Relaxed structures: Pb2ZnO2Cl2

Biaxial strain was applied to Pb2ZnO2Cl2 in the (001) plane. Positive strain is tensile. Indices refer to the conventional cell of the ordered crystal (C2/m). The atoms and the rest of the lattice relaxed, so that the only stress is the imposed one.

Pb2ZnO2Cl2 (C2/m), -1.5% biaxial strain in the (001) plane, relaxed in r2SCAN+rVV10 (VASP):
{"group": "C2/m", "cell": {"a": 11.324, "b": 3.733, "c": 7.554, "beta": 121.24}, "sites": [["Cl", "4i", 0.063, 0.5, 0.2925], ["O", "4i", 0.1831, 0, 0.0624], ["Pb", "4i", 0.1852, 0, 0.7537], ["Zn", "2a", 0, 0, 0]]}

Pb2ZnO2Cl2 (C2/m), -1.5% biaxial strain in the (001) plane, relaxed in rev-vdW-DF2 (VASP):
{"group": "C2/m", "cell": {"a": 11.322, "b": 3.789, "c": 7.546, "beta": 120.63}, "sites": [["Cl", "4i", 0.0617, 0.5, 0.3004], ["O", "4i", 0.1824, 0, 0.0632], ["Pb", "4i", 0.187, 0, 0.7524], ["Zn", "2a", 0, 0, 0]]}

Pb2ZnO2Cl2 (C2/m), +1.5% biaxial strain in the (001) plane, relaxed in r2SCAN+rVV10 (VASP):
{"group": "C2/m", "cell": {"a": 11.668, "b": 3.847, "c": 7.418, "beta": 122.5}, "sites": [["Cl", "4i", 0.0617, 0.5, 0.2903], ["O", "4i", 0.1816, 0, 0.0642], ["Pb", "4i", 0.1888, 0, 0.7542], ["Zn", "2a", 0, 0, 0]]}

Pb2ZnO2Cl2 (C2/m), +1.5% biaxial strain in the (001) plane, relaxed in rev-vdW-DF2 (VASP):
{"group": "C2/m", "cell": {"a": 11.667, "b": 3.904, "c": 7.392, "beta": 121.86}, "sites": [["Cl", "4i", 0.06, 0.5, 0.2975], ["O", "4i", 0.1808, 0, 0.0651], ["Pb", "4i", 0.1909, 0, 0.7528], ["Zn", "2a", 0, 0, 0]]}

Pb2ZnO2Cl2 (C2/m), +3% biaxial strain in the (001) plane, relaxed in r2SCAN+rVV10 (VASP):
{"group": "C2/m", "cell": {"a": 11.84, "b": 3.904, "c": 7.354, "beta": 123.18}, "sites": [["Cl", "4i", 0.0617, 0.5, 0.29], ["O", "4i", 0.1807, 0, 0.0646], ["Pb", "4i", 0.191, 0, 0.7544], ["Zn", "2a", 0, 0, 0]]}

Pb2ZnO2Cl2 (C2/m), +3% biaxial strain in the (001) plane, relaxed in rev-vdW-DF2 (VASP):
{"group": "C2/m", "cell": {"a": 11.839, "b": 3.962, "c": 7.321, "beta": 122.51}, "sites": [["Cl", "4i", 0.0602, 0.5, 0.2972], ["O", "4i", 0.1797, 0, 0.0654], ["Pb", "4i", 0.1935, 0, 0.753], ["Zn", "2a", 0, 0, 0]]}

Pb2ZnO2Cl2 (C2/m), +3% biaxial strain in the (001) plane, other dimensions held, relaxed in r2SCAN+rVV10 (VASP):
{"group": "C2/m", "cell": {"a": 11.841, "b": 3.904, "c": 7.547, "beta": 122.62}, "sites": [["Cl", "4i", 0.0601, 0.5, 0.2842], ["O", "4i", 0.1804, 0, 0.062], ["Pb", "4i", 0.1924, 0, 0.7611], ["Zn", "2a", 0, 0, 0]]}

Pb2ZnO2Cl2 (C2/m), +3% biaxial strain in the (001) plane, other dimensions held, relaxed in rev-vdW-DF2 (VASP):
{"group": "C2/m", "cell": {"a": 11.84, "b": 3.962, "c": 7.529, "beta": 122.01}, "sites": [["Cl", "4i", 0.0589, 0.5, 0.292], ["O", "4i", 0.1795, 0, 0.0628], ["Pb", "4i", 0.1945, 0, 0.7598], ["Zn", "2a", 0, 0, 0]]}
